Relaxed surfaces of AlZn (R-3m)

Miller indices refer to the conventional cell with roughly a = 2.8 Å, c = 13.3 Å. A slab's termination, or an adsorbate's site, needn't be the most stable one. Unless it was free, the lattice is the bulk crystal's, which may come from another functional.

A (0001) slab (2 Al and 2 Zn atoms), relaxed in r2SCAN with the first 2 atoms held:
4
Lattice="2.8211 0 0 -1.4106 2.4432 0 0 0 20.5838" pbc="T T F"
Zn 0 0 5.673
Al 1.411 0.814 7.935
Zn 0 1.629 10.173
Al 0 0 12.432

A (0001) slab with Cl added as an adsorbate (14 Al, 1 Cl and 14 Zn atoms), relaxed in r2SCAN with the first 14 atoms held:
29
Lattice="-1.4106 7.3295 0 -7.0528 2.4432 0 0 0 20.5838" pbc="T T F"
Zn 0 0 5.673
Zn -4.232 2.443 5.673
Zn -1.411 2.443 5.673
Zn -5.642 4.886 5.673
Zn -2.821 4.886 5.673
Zn -7.053 7.329 5.673
Zn -4.232 7.329 5.673
Al -1.411 0.814 7.935
Al -5.642 3.258 7.935
Al -2.821 3.258 7.935
Al -7.053 5.701 7.935
Al -4.232 5.701 7.935
Al -1.411 5.701 7.935
Al -5.642 8.144 7.935
Zn -2.805 1.615 10.194
Zn -7.062 4.052 10.214
Zn -4.251 4.065 10.194
Zn -1.407 4.093 10.194
Zn -5.642 6.515 10.196
Zn -2.799 6.517 10.214
Zn -7.066 8.976 10.214
Al -1.422 2.426 12.463
Al -4.241 2.462 12.463
Al -5.672 4.874 12.466
Al -2.8 4.885 12.463
Al -4.207 7.31 12.466
Al -7.048 7.361 12.466
Al 0 0 13.208
Cl 0 0 15.356

A (0001) slab with Cl added as an adsorbate (14 Al, 1 Cl and 14 Zn atoms), relaxed in r2SCAN with the first 14 atoms held:
29
Lattice="-1.4106 7.3295 0 -7.0528 2.4432 0 0 0 20.5838" pbc="T T F"
Al 0 0 5.676
Al -4.232 2.443 5.676
Al -1.411 2.443 5.676
Al -5.642 4.886 5.676
Al -2.821 4.886 5.676
Al -7.053 7.329 5.676
Al -4.232 7.329 5.676
Zn -2.821 1.629 7.935
Zn -7.053 4.072 7.935
Zn -4.232 4.072 7.935
Zn -1.411 4.072 7.935
Zn -5.642 6.515 7.935
Zn -2.821 6.515 7.935
Zn -7.053 8.958 7.935
Al -5.664 3.265 10.14
Al -7.035 5.716 10.14
Al -4.227 5.678 10.14
Al -1.411 5.701 10.125
Al -1.419 0.83 10.284
Al -2.83 3.242 10.284
Al -5.624 8.143 10.284
Zn -2.788 4.926 12.43
Zn -7.103 7.338 12.43
Zn -8.446 9.725 12.43
Zn -4.423 2.561 12.531
Zn -1.213 2.55 12.531
Zn -5.642 4.886 12.478
Zn -4.238 7.105 12.531
Cl -2.821 1.629 14.228

A (0001) slab (14 Al and 14 Zn atoms), relaxed in r2SCAN with the first 14 atoms held:
28
Lattice="-1.4106 7.3295 0 -7.0528 2.4432 0 0 0 20.5838" pbc="T T F"
Zn 0 0 5.673
Zn -4.232 2.443 5.673
Zn -1.411 2.443 5.673
Zn -5.642 4.886 5.673
Zn -2.821 4.886 5.673
Zn -7.053 7.329 5.673
Zn -4.232 7.329 5.673
Al -1.411 0.814 7.935
Al -5.642 3.258 7.935
Al -2.821 3.258 7.935
Al -7.053 5.701 7.935
Al -4.232 5.701 7.935
Al -1.411 5.701 7.935
Al -5.642 8.144 7.935
Zn -2.821 1.627 10.187
Zn -7.054 4.07 10.189
Zn -4.233 4.073 10.187
Zn -1.409 4.073 10.187
Zn -5.642 6.515 10.186
Zn -2.819 6.515 10.189
Zn -7.054 8.96 10.189
Al 0 0 12.486
Al -4.231 2.444 12.479
Al -1.412 2.443 12.479
Al -5.644 4.887 12.479
Al -2.82 4.885 12.479
Al -7.052 7.33 12.479
Al -4.232 7.328 12.479
